Relaxed point defects in TaSi2 (P6422)

Each is one defect in a periodic cell, named by the atoms that it adds and removes. Nearby atoms may have rearranged, and its site needn't be the most stable one. Unless it was free, the lattice is the bulk crystal's, which may come from another functional.

Y in place of one Ta atom (Si48Ta23Y), relaxed in r2SCAN:
72
Lattice="4.7795 8.2783 0 4.7795 -8.2783 0 0 0 -13.1106" pbc="T T T"
Ta 4.779 -4.139 -13.107
Si 4.837 1.334 -13.099
Si 4.722 6.945 -13.099
Si 6.025 -4.796 -10.912
Si 3.534 -3.483 -10.912
Ta 1.195 -2.072 -10.911
Ta 5.986 -2.074 -10.91
Si 8.403 -0.661 -10.912
Si 5.936 0.661 -10.912
Ta 3.584 2.072 -10.911
Ta 8.352 2.074 -10.91
Si 6.035 3.483 -10.925
Si 3.524 4.795 -10.925
Si 3.652 -0.68 -10.85
Si 1.128 0.68 -10.85
Ta 5.969 -6.199 -8.714
Si 3.529 -4.797 -8.734
Si 6.03 -3.481 -8.734
Ta 3.59 -2.079 -8.714
Ta 8.358 -2.07 -8.734
Si 1.137 -0.664 -8.727
Si 5.918 -0.658 -8.731
Si 3.642 0.664 -8.727
Si 8.421 0.658 -8.731
Ta 5.98 2.07 -8.734
Si 3.527 3.484 -8.738
Si 6.032 4.794 -8.738
Ta 4.779 -4.139 -6.551
Si 2.39 -2.837 -6.555
Si 7.169 -2.831 -6.555
Ta 2.39 0 -6.555
Ta 7.169 0 -6.555
Si 4.784 1.311 -6.561
Si 2.39 2.837 -6.555
Si 7.169 2.831 -6.555
Ta 4.779 4.139 -6.559
Si 4.775 6.967 -6.561
Si 4.775 -6.967 -6.55
Si 4.784 -1.311 -6.55
Si 6.032 -4.794 -4.373
Si 3.527 -3.484 -4.373
Ta 5.98 -2.07 -4.376
Si 3.642 -0.664 -4.384
Si 8.421 -0.658 -4.38
Si 1.137 0.664 -4.384
Si 5.918 0.658 -4.38
Ta 3.59 2.079 -4.397
Ta 8.358 2.07 -4.376
Si 6.03 3.481 -4.376
Si 3.529 4.797 -4.376
Ta 5.969 6.199 -4.397
Si 1.128 -0.68 -2.261
Si 3.652 0.68 -2.261
Si 3.524 -4.795 -2.185
Si 6.035 -3.483 -2.185
Ta 3.584 -2.072 -2.199
Ta 8.352 -2.074 -2.2
Si 5.936 -0.661 -2.199
Si 8.403 0.661 -2.199
Ta 1.195 2.072 -2.199
Ta 5.986 2.074 -2.2
Si 3.534 3.483 -2.199
Si 6.025 4.796 -2.199
Si 4.722 -6.945 -0.011
Si 2.39 -2.884 0
Si 7.169 -2.824 0
Si 4.837 -1.334 -0.011
Y 2.39 0 0
Ta 7.169 0 0
Si 7.169 2.824 0
Si 2.39 2.884 0
Ta 4.779 4.139 -0.004
